Relaxed surfaces of LiAl16S16Te8 (Cm)

Miller indices refer to the conventional cell with roughly a = 14.3 Å, b = 14.3 Å, c = 10.2 Å, beta = 90.1°. A slab's termination, or an adsorbate's site, needn't be the most stable one. Unless it was free, the lattice is the bulk crystal's, which may come from another functional.

A (11-1) slab (32 Al, 2 Li, 32 S and 16 Te atoms), relaxed in r2SCAN with the first 29 atoms held:
82
Lattice="10.1485 0 0 0.2538 14.3504 0 0 0 28.7453" pbc="T T F"
Al 1.641 8.284 12.228
Al 1.245 11.768 12.216
Al 1.343 0.977 12.267
Al 1.095 4.702 12.387
S 3.647 1.089 12.539
S 3.942 8.31 12.478
S 9.12 11.887 12.555
S 8.975 4.848 12.678
Al 3.913 2.518 14.3
Te 10.29 8.245 14.275
Al 4.115 9.688 14.278
Al 8.848 13.332 14.284
Te 10.063 1.089 14.403
S 6.206 2.751 14.416
Te 2.691 11.867 14.38
S 6.549 13.52 14.442
Te 2.561 4.689 14.471
S 6.256 6.285 14.451
S 6.418 9.92 14.46
Al 8.604 6.221 14.578
Li 0.638 10.421 15.777
Al 6.074 0.952 15.854
Al 6.425 4.497 15.872
Al 6.254 8.063 15.864
Al 6.613 11.692 15.872
S 3.783 1.084 16.105
S 3.913 8.306 16.107
S 8.691 4.52 16.201
S 8.917 11.959 16.187
Te 1.477 2.969 6.553
Te 0.792 0.252 6.689
S 6.183 6.457 6.9
S 5.953 2.878 7.047
S 6.726 9.986 6.996
S 6.824 13.648 7.053
Al 3.796 3.017 7.861
Al 8.929 14.023 7.875
Al 6.59 4.841 8.249
Al 6.098 8.242 8.271
Al 5.973 1.008 8.362
Al 6.8 11.593 8.417
S 3.926 8.376 8.829
S 9.141 11.959 8.826
Li 10.094 2.893 8.884
S 3.803 0.986 9.002
S 8.622 4.658 9.105
Te 4.353 4.763 9.866
Te 7.947 1.175 10.146
Al 3.932 9.702 10.524
Te 7.505 8.231 10.603
Te 5.367 11.894 10.575
Al 3.574 2.458 10.74
Al 8.964 6.18 10.734
Al 9.252 13.17 10.695
S 1.562 10.065 10.801
S 1.374 13.6 10.818
S 1.287 2.853 10.932
S 1.175 6.453 10.891
S 1.167 6.255 17.817
S 1.312 2.818 17.939
Al 3.759 9.731 17.907
Te 7.48 1.112 17.978
Al 3.62 2.528 17.966
Te 4.976 4.721 17.969
Al 9.105 5.855 18.006
Te 7.716 8.102 17.955
S 1.454 10.005 18.033
Te 5.188 11.858 17.982
S 1.204 13.445 18.019
Al 9.027 13.248 18.135
Al 1.757 0.921 18.922
Al 1.514 7.942 19.177
Al 0.975 11.742 19.586
S 3.738 1.106 19.716
S 3.779 8.294 19.722
Al 1.335 4.619 19.94
S 8.87 4.735 19.883
S 8.952 11.908 19.88
Al 6.887 5.918 20.438
Al 2.583 9.526 21.234
Te 2.827 11.997 21.414
Te 0.46 8.211 21.521
